Relaxed structures from a DFT study of randomly placed Al atoms on Ti sites in Al3Ti (I4/mmm); D022 structure, 6.2 per 100 lattice sites, or 25% of the Ti sites

They can include metastable forms, forms that only their symmetry keeps from distorting, and reference structures, such as a clean host or a free molecule. Many lattices were held, and may come from another functional. Learned potentials proposed many of the starting structures, and made any amorphous part.

A periodic cell (156 Al and 36 Ti atoms), relaxed in PBEsol with the lattice free:
192
Lattice="-7.7955 7.7606 -8.3648 3.9176 11.6357 8.3422 11.6625 3.8951 -8.3237" pbc="T T T"
Ti 1.917 9.709 -12.567
Ti -1.852 9.695 -12.528
Al 5.751 9.703 -12.543
Al 0.015 11.669 -12.509
Al 3.809 11.677 -12.526
Ti 1.918 13.616 -12.473
Ti 5.739 13.6 -12.504
Al 5.793 7.714 -10.433
Al 1.935 7.767 -10.426
Al -3.771 9.701 -10.427
Al 0.032 9.699 -10.397
Al 3.808 9.698 -10.422
Al 7.771 9.689 -10.449
Al -1.881 11.631 -10.402
Al 1.916 11.647 -10.396
Al 5.782 11.654 -10.431
Al 3.844 13.54 -10.407
Al -0.007 13.555 -10.361
Al 7.701 13.554 -10.446
Al 5.847 15.523 -10.439
Ti 7.816 19.494 -8.451
Ti -3.92 7.788 -8.367
Ti 7.735 7.779 -8.362
Al 5.816 9.686 -8.362
Ti -3.896 11.601 -8.351
Ti 7.752 11.587 -8.394
Al 9.681 13.519 -8.375
Ti 7.82 15.501 -8.423
Al 5.925 17.486 -8.376
Al 5.825 5.833 -8.338
Al 9.685 5.847 -8.349
Al 1.948 5.855 -8.303
Ti 0.025 7.775 -8.258
Ti 3.891 7.757 -8.325
Al -1.929 9.682 -8.308
Al 1.957 9.69 -8.31
Al 9.691 9.671 -8.348
Ti 3.894 11.594 -8.33
Al -1.927 13.531 -8.298
Al 1.963 13.55 -8.276
Al 5.843 13.551 -8.346
Al 3.904 15.573 -8.345
Ti 0.017 11.612 -8.226
Ti -0.019 15.485 -8.212
Al 9.716 3.929 -6.275
Al -3.896 5.825 -6.316
Al 11.626 5.846 -6.26
Al -1.977 7.743 -6.26
Al -5.892 7.805 -6.299
Al -3.995 9.705 -6.276
Al 11.613 9.68 -6.26
Al -1.957 11.616 -6.25
Al 5.86 11.61 -6.253
Al 9.702 11.601 -6.256
Al 3.963 13.535 -6.264
Al 7.794 13.534 -6.282
Al 5.945 15.516 -6.299
Al 9.66 15.526 -6.286
Al 3.943 17.473 -6.291
Al 7.807 17.48 -6.328
Al 5.917 19.43 -6.317
Al 9.701 19.399 -6.332
Al 7.732 21.39 -6.331
Al 5.874 3.916 -6.24
Al -0.067 5.824 -6.244
Al 3.975 5.841 -6.21
Al 7.772 5.849 -6.247
Al 1.985 7.797 -6.203
Al 5.854 7.78 -6.225
Al 9.703 7.766 -6.249
Al 0.056 9.692 -6.192
Al 3.937 9.685 -6.202
Al 7.778 9.683 -6.243
Al 1.994 11.556 -6.209
Al 0.056 13.53 -6.211
Al -1.944 15.508 -6.249
Al 1.956 15.556 -6.248
Al 0.06 17.502 -6.228
Ti 5.839 17.477 -4.25
Al -0.112 3.86 -4.215
Ti -1.999 5.795 -4.214
Al 0.001 7.727 -4.158
Al -3.943 7.756 -4.214
Al -1.991 9.693 -4.178
Al 7.771 11.635 -4.165
Al -3.983 11.658 -4.213
Al -1.875 13.556 -4.172
Ti 5.871 13.604 -4.202
Ti 9.7 13.589 -4.172
Al 3.964 15.537 -4.222
Al 7.787 15.544 -4.176
Al 0.074 15.609 -4.162
Al 11.617 15.55 -4.222
Ti 2.093 17.496 -4.229
Ti 9.714 17.484 -4.236
Al 0.121 19.398 -4.151
Al 3.959 19.424 -4.207
Al 7.755 19.382 -4.189
Al 11.652 19.409 -4.192
Al 4.025 3.869 -4.13
Al 1.963 5.753 -4.144
Ti 5.884 5.846 -4.102
Al 3.934 7.75 -4.097
Al 7.791 7.765 -4.136
Al 11.624 7.759 -4.125
Ti 2.019 9.682 -4.062
Ti 5.865 9.669 -4.099
Ti 9.717 9.689 -4.079
Ti 13.507 9.704 -4.149
Al 0.077 11.576 -4.065
Al 3.963 11.622 -4.134
Al 11.619 11.651 -4.138
Al 1.999 13.582 -4.141
Al -3.934 13.591 -2.157
Al -1.936 15.559 -2.153
Al -0.087 1.958 -2.132
Al -2.012 3.86 -2.133
Al 1.957 3.864 -2.076
Al -0.077 5.773 -2.118
Al -1.985 7.703 -2.119
Al 1.951 7.738 -2.057
Al 0.053 9.644 -2.058
Al 11.639 9.719 -2.063
Al -1.956 11.619 -2.109
Al 13.63 11.647 -2.109
Al 9.635 11.668 -2.058
Al 0.074 13.625 -2.089
Al 3.996 13.612 -2.06
Al 7.765 13.633 -2.074
Al 11.611 13.643 -2.097
Al 2.044 15.598 -2.095
Al 5.859 15.554 -2.093
Al 9.706 15.563 -2.092
Al 13.568 15.594 -2.113
Al 0.115 17.511 -2.123
Al 3.96 17.485 -2.084
Al 7.771 17.473 -2.095
Al 11.645 17.473 -2.111
Al 2.051 19.402 -2.087
Al 3.982 5.764 -2.039
Al 5.919 7.748 -2.011
Al 9.644 7.748 -2.008
Al 3.96 9.728 -2.019
Al 7.757 9.72 -2.006
Al 2.031 11.611 -2.019
Al 5.874 11.656 -2.049
Ti -0.024 3.849 -0.076
Al -1.955 13.613 -0.096
Al 13.613 13.626 -0.057
Ti -0.017 15.579 -0.117
Al 1.925 1.947 -0.02
Al 1.904 5.777 -0.03
Ti -0.045 7.711 -0.044
Al 3.906 7.71 0.024
Al 1.944 9.688 0.05
Al 9.648 9.72 0.03
Al -0.027 11.631 -0.016
Al 11.665 11.626 -0.015
Al 1.984 13.632 -0.049
Al 5.872 13.622 0.033
Al 9.721 13.637 -0.004
Ti 3.97 15.546 0.02
Ti 11.683 15.562 -0.029
Al -1.929 17.501 -0.043
Al 1.991 17.484 -0.018
Al 5.869 9.721 0.076
Ti 3.95 11.684 0.076
Ti 7.754 11.703 0.083
Ti 7.771 15.565 0.065
Al 1.929 11.686 2.048
Al -0.019 13.641 2.01
Al 1.926 15.536 2.035
Al 1.864 3.866 2.076
Al 3.805 5.753 2.077
Al 1.86 7.688 2.055
Al -0.073 9.647 2.056
Al 3.851 9.703 2.072
Al 5.861 11.691 2.113
Al 9.748 11.666 2.095
Al 3.818 13.621 2.063
Al 7.902 13.624 2.118
Al 11.728 13.651 2.068
Al 5.865 15.538 2.095
Al 3.859 7.695 4.087
Al 1.943 9.72 4.122
Al 3.845 11.725 4.113
Ti 1.863 13.579 4.098
Al 5.817 9.76 4.163
Al 5.892 13.621 4.18
Al 3.872 9.735 6.203
Al 5.894 11.682 6.248
Ti 3.921 11.645 8.248

A periodic cell (156 Al and 36 Ti atoms), relaxed in PBEsol with the lattice free:
192
Lattice="13.635 -1.9581 -4.2182 -1.922 5.8018 -12.5407 5.8198 13.59 4.1959" pbc="T T T"
Al 9.756 3.776 -14.656
Al 7.769 5.756 -14.653
Al 11.741 5.746 -14.642
Al 9.763 7.737 -14.604
Al 13.568 7.715 -14.632
Al 7.769 3.817 -12.576
Al 11.745 3.8 -12.585
Al 9.757 5.711 -12.558
Ti 1.989 5.763 -12.584
Ti 5.841 5.799 -12.56
Al 3.898 7.729 -12.574
Ti 13.633 9.701 -12.568
Al 15.569 11.649 -12.625
Ti 13.619 13.553 -12.577
Al 15.569 15.483 -12.58
Al 7.799 7.741 -12.498
Al 11.715 7.728 -12.51
Ti 5.863 9.669 -12.535
Al 7.816 11.622 -12.543
Al 11.676 11.639 -12.529
Ti 17.499 17.401 -12.535
Ti 9.768 9.68 -12.446
Al 11.739 1.906 -10.485
Al 9.774 3.791 -10.468
Al 1.973 3.872 -10.461
Al 7.766 5.729 -10.463
Al 0.021 5.768 -10.456
Al 11.754 5.751 -10.478
Al 9.752 7.749 -10.45
Al 13.723 7.73 -10.491
Al 11.711 9.711 -10.46
Al 15.569 9.704 -10.484
Al 5.887 11.646 -10.461
Al 13.71 11.664 -10.491
Al 3.953 13.616 -10.498
Al 7.789 13.609 -10.462
Al 11.682 13.616 -10.468
Al 15.575 13.598 -10.49
Al 9.734 15.518 -10.475
Al 13.627 15.49 -10.461
Al 11.691 17.413 -10.477
Al 5.824 3.844 -10.448
Al 3.918 5.787 -10.448
Al 1.948 7.692 -10.446
Al 5.808 7.723 -10.449
Al 3.944 9.665 -10.444
Al 7.775 9.719 -10.415
Al 1.922 11.637 -10.449
Al 9.68 11.645 -10.437
Al 9.803 1.928 -8.368
Al 13.636 1.893 -8.382
Ti 0.036 3.849 -8.366
Ti 11.737 3.816 -8.429
Al 9.809 5.731 -8.439
Al 1.953 5.781 -8.352
Al 13.653 5.786 -8.399
Ti 0.028 7.736 -8.352
Al 7.845 7.678 -8.383
Al 11.703 7.796 -8.405
Al 1.952 9.68 -8.399
Al 13.716 9.695 -8.388
Al 3.943 11.684 -8.374
Al 11.717 11.653 -8.372
Ti 15.617 11.664 -8.41
Al 5.882 13.65 -8.368
Al 9.707 13.609 -8.358
Al 13.66 13.59 -8.351
Al 17.529 13.6 -8.395
Ti 3.89 15.528 -8.414
Ti 15.572 15.489 -8.356
Ti 7.802 15.563 -8.383
Al 9.75 17.44 -8.365
Al 5.837 17.454 -8.377
Al 5.854 1.937 -8.325
Ti 3.909 3.858 -8.285
Ti 7.792 3.853 -8.347
Al 5.823 5.789 -8.335
Ti 3.875 7.725 -8.325
Al 5.861 9.671 -8.304
Al 9.691 9.744 -8.32
Ti 7.764 11.684 -8.307
Ti 11.679 15.497 -8.341
Al 13.611 -0.071 -6.284
Al 9.829 -0.045 -6.291
Al 7.873 1.945 -6.263
Al 11.713 1.897 -6.291
Al 9.816 3.842 -6.302
Al 13.607 3.841 -6.284
Al 5.843 3.862 -6.257
Al 7.881 5.722 -6.285
Al 0.04 5.781 -6.258
Al 11.704 5.761 -6.339
Al 15.504 5.796 -6.295
Al 5.835 7.705 -6.274
Al 9.746 7.729 -6.311
Al 13.683 7.775 -6.325
Al 3.863 9.65 -6.26
Al 7.785 9.715 -6.285
Al 11.689 9.737 -6.296
Al 15.614 9.703 -6.326
Al 13.703 11.618 -6.312
Al 5.863 11.708 -6.254
Al 9.679 11.72 -6.256
Al 11.655 13.631 -6.264
Al 15.649 13.584 -6.302
Al 3.883 13.671 -6.283
Al 7.781 13.656 -6.267
Al 5.847 15.544 -6.288
Al 9.727 15.543 -6.257
Al 13.621 15.556 -6.28
Al 3.901 17.436 -6.266
Al 3.842 1.946 -6.242
Al 1.94 3.849 -6.226
Al 3.808 5.789 -6.229
Al 1.947 7.728 -6.245
Ti 9.841 5.806 -4.257
Ti 13.619 9.697 -4.269
Al 11.693 -0.065 -4.164
Al 7.815 -0.033 -4.249
Ti 9.807 1.868 -4.181
Al 5.857 1.959 -4.165
Al 11.695 3.849 -4.188
Al 7.911 3.863 -4.183
Al 15.435 3.858 -4.168
Al 5.849 5.745 -4.167
Ti 13.552 5.845 -4.229
Al 7.834 7.668 -4.235
Al 11.685 7.784 -4.25
Al 15.543 7.769 -4.228
Ti 1.986 9.695 -4.189
Al 5.879 9.668 -4.2
Al 9.663 9.739 -4.199
Al 15.621 11.594 -4.227
Al 3.913 11.662 -4.221
Al 11.669 11.652 -4.232
Al 7.752 11.751 -4.199
Ti 17.538 13.549 -4.197
Ti 9.745 13.646 -4.167
Al 13.69 13.574 -4.191
Ti 5.798 13.657 -4.207
Al 7.779 15.536 -4.166
Ti 1.919 1.919 -4.136
Ti 13.557 1.864 -4.146
Al 3.818 3.85 -4.07
Ti 1.931 5.792 -4.088
Al 3.871 7.731 -4.124
Al 17.495 7.787 -2.15
Al 15.561 9.685 -2.152
Al 5.864 -0.062 -2.124
Al 3.832 1.891 -2.072
Al 7.868 1.92 -2.092
Al 5.87 3.874 -2.06
Al 9.778 3.868 -2.08
Al 13.584 3.865 -2.082
Al 7.88 5.796 -2.119
Al 11.696 5.815 -2.101
Al 15.474 5.831 -2.126
Al 5.869 7.702 -2.103
Al 9.759 7.706 -2.125
Al 13.595 7.774 -2.142
Al 3.857 9.716 -2.107
Al 7.783 9.686 -2.124
Al 11.704 9.711 -2.133
Al 13.637 11.599 -2.134
Al 17.524 11.59 -2.124
Al 5.826 11.704 -2.126
Al 9.726 11.702 -2.118
Al 3.896 13.587 -2.098
Al 7.766 13.598 -2.092
Al 11.657 13.565 -2.102
Al 5.828 15.519 -2.072
Al 1.845 3.843 -2.037
Al 3.836 5.795 -2.035
Ti 7.79 7.775 -0.078
Al 5.817 9.701 -0.063
Al 9.731 9.703 -0.053
Ti 7.761 11.619 -0.076
Ti 11.684 11.613 -0.082
Al 1.909 1.88 0.008
Al 3.801 3.891 0.035
Al 5.864 5.815 -0.004
Al 3.813 7.739 0.011
Ti 11.668 7.774 -0.02
Al 13.625 9.695 -0.035
Ti 3.909 11.644 -0.038
Ti 15.57 11.636 -0.028
Al 5.83 13.573 0.009
Al 9.699 13.568 0.001
Al 7.781 9.735 2.051
Al 5.824 11.627 2.068
Al 9.714 11.647 2.051
Al 7.745 13.555 2.095

A periodic cell (156 Al and 36 Ti atoms), relaxed in PBEsol with the lattice free:
192
Lattice="-1.944 -13.6113 -4.136 13.5897 -1.9351 -4.1567 5.8367 -5.8766 12.5409" pbc="T T T"
Al 11.644 -9.722 -6.257
Al 9.659 -15.54 -6.191
Al 7.804 -13.579 -6.169
Al 11.653 -13.535 -6.245
Al 9.717 -11.666 -6.225
Ti 13.536 -13.634 -4.198
Al 7.789 -7.753 -4.206
Al 11.617 -7.788 -4.159
Ti 9.691 -5.82 -4.17
Al 11.627 -3.917 -4.157
Al 11.631 -15.563 -4.138
Al 7.803 -15.548 -4.08
Al 1.866 -13.702 -4.117
Ti 9.745 -13.62 -4.093
Al 3.847 -11.705 -4.06
Al 7.836 -11.682 -4.064
Al 11.66 -11.659 -4.14
Al 5.838 -9.739 -4.121
Ti 9.716 -9.73 -4.146
Ti 13.568 -9.696 -4.125
Ti 13.528 -5.9 -4.14
Ti 5.92 -13.573 -4.011
Al 13.576 -15.577 -2.057
Al -0.049 -13.615 -2.069
Al 13.55 -11.689 -2.056
Al 1.885 -11.635 -2.088
Al -0.01 -9.691 -2.102
Al 7.834 -9.662 -2.06
Al 3.823 -9.647 -2.094
Al 1.883 -7.751 -2.09
Al 9.747 -7.776 -2.064
Al 13.522 -7.796 -2.063
Al 5.821 -7.726 -2.078
Al 3.854 -5.892 -2.094
Al 7.798 -5.9 -2.092
Al 11.631 -5.85 -2.062
Al 5.859 -3.911 -2.065
Al 9.756 -3.892 -2.066
Al 13.538 -3.946 -2.083
Al 11.648 -17.512 -2.033
Al 9.755 -15.568 -1.988
Al 5.88 -15.523 -1.973
Al 7.821 -13.675 -1.973
Al 3.919 -13.635 -2.004
Al 11.664 -13.648 -2.023
Al 5.85 -11.674 -2.009
Al 9.782 -11.697 -2.017
Al 11.646 -9.731 -2.039
Al 7.822 -1.885 -2.017
Ti 3.88 -15.625 0.028
Ti 15.459 -15.527 0.032
Al 1.929 -13.626 0.006
Ti 15.52 -11.717 0.022
Al 3.894 -11.624 0.02
Al 7.779 -11.628 0.047
Al 13.551 -9.773 0.041
Al 1.876 -9.717 -0.007
Al 9.759 -9.702 0.026
Al 5.828 -9.648 -0.029
Ti 3.837 -7.777 -0.004
Ti 7.8 -7.764 -0.02
Ti 11.663 -7.777 0.037
Al 15.484 -7.826 0.022
Al 5.819 -5.899 0.006
Al 9.76 -5.854 0.03
Al 1.924 -5.836 0.041
Al 13.559 -5.82 0.01
Al 3.973 -3.862 0.016
Al 7.785 -3.942 0.032
Ti 11.667 -3.873 0.01
Al 1.861 -2.048 -0.02
Al 9.754 -17.552 0.088
Al 13.583 -17.526 0.056
Ti 11.673 -15.571 0.132
Al 5.834 -13.669 0.117
Al 9.725 -13.652 0.112
Al 13.578 -13.626 0.072
Ti 11.664 -11.723 0.106
Al 5.917 -1.876 0.054
Ti 7.794 -15.632 0.152
Al 15.5 -17.522 2.132
Al 1.894 -15.572 2.097
Al 5.815 -15.614 2.128
Al 3.826 -13.671 2.108
Al 7.796 -13.67 2.148
Al 15.574 -13.616 2.112
Al 1.862 -11.688 2.085
Al 5.836 -11.662 2.104
Al 9.737 -11.61 2.132
Al 13.59 -11.623 2.14
Al 15.546 -9.774 2.113
Al 3.881 -9.685 2.089
Al 11.656 -9.708 2.126
Al 7.774 -9.645 2.091
Al 1.899 -7.848 2.086
Al 5.828 -7.801 2.079
Al 9.75 -7.775 2.106
Al 13.556 -7.787 2.114
Al 3.905 -5.889 2.092
Al 7.789 -5.915 2.114
Al 11.674 -5.832 2.115
Al 15.529 -5.815 2.09
Al 1.898 -3.894 2.066
Al 5.87 -3.913 2.121
Al 9.782 -3.899 2.15
Al 3.894 -1.972 2.094
Al 13.582 -19.473 2.172
Al 7.835 -17.57 2.193
Al 11.669 -17.57 2.19
Al 9.763 -15.678 2.206
Al 13.582 -15.636 2.169
Al 11.656 -13.643 2.168
Al 3.886 -11.705 4.149
Al 7.763 -11.627 4.149
Ti 5.831 -9.729 4.134
Al 3.864 -3.915 4.14
Ti 1.924 -1.944 4.08
Al 15.509 -19.446 4.241
Al 5.793 -17.469 4.215
Al 3.767 -15.554 4.19
Al 7.883 -15.644 4.233
Al 15.547 -15.601 4.217
Al 5.863 -13.712 4.191
Al 9.755 -13.588 4.232
Al 13.592 -13.622 4.238
Al 15.563 -11.668 4.194
Al 11.665 -11.578 4.234
Ti 9.695 -9.69 4.187
Ti 13.625 -9.683 4.195
Al 3.907 -7.813 4.18
Al 7.769 -7.785 4.214
Al 11.651 -7.773 4.227
Al 15.532 -7.801 4.173
Ti 13.63 -5.882 4.178
Ti 17.427 -5.897 4.185
Ti 5.86 -5.825 4.169
Ti 9.697 -5.832 4.234
Al 7.788 -3.922 4.209
Al 11.691 -19.502 4.275
Ti 9.768 -17.62 4.332
Ti 13.592 -17.54 4.278
Al 11.656 -15.656 4.316
Al 5.837 -11.632 6.239
Al 3.81 -17.489 6.284
Al 7.812 -17.534 6.345
Al 5.828 -15.589 6.277
Al 9.735 -15.644 6.344
Al 13.651 -15.644 6.33
Al 3.824 -13.641 6.252
Al 7.809 -13.593 6.279
Al 11.666 -13.594 6.321
Al 15.577 -13.641 6.286
Al 17.463 -11.712 6.286
Al 9.714 -11.565 6.289
Al 13.612 -11.606 6.29
Al 3.897 -9.744 6.251
Al 7.767 -9.715 6.279
Al 11.665 -9.698 6.306
Al 15.548 -9.739 6.295
Al 5.828 -7.815 6.28
Al 9.712 -7.798 6.33
Al 13.621 -7.805 6.313
Al 17.414 -7.813 6.289
Al 3.926 -5.866 6.262
Al 7.762 -5.902 6.308
Al 11.687 -5.892 6.332
Al 5.742 -3.914 6.254
Al 9.783 -19.488 6.409
Al 11.69 -17.601 6.386
Al 5.838 -17.496 8.331
Ti 3.905 -15.578 8.314
Ti 7.754 -15.534 8.316
Al 5.82 -13.624 8.34
Al 9.708 -13.609 8.34
Ti 3.915 -11.717 8.315
Ti 7.762 -11.685 8.338
Ti 11.679 -11.665 8.372
Al 5.811 -9.752 8.361
Al 9.711 -9.75 8.414
Al 13.619 -9.741 8.415
Ti 3.882 -7.779 8.354
Ti 15.529 -7.822 8.425
Al 19.384 -7.8 8.364
Al 5.816 -5.876 8.39
Al 9.73 -5.877 8.428
Ti 7.768 -7.823 8.466
Ti 11.676 -7.824 8.493
Al 7.731 -5.878 10.449
Al 5.798 -11.726 10.45
Al 7.707 -9.806 10.465
Al 5.791 -7.876 10.462
Al 9.72 -7.843 10.489
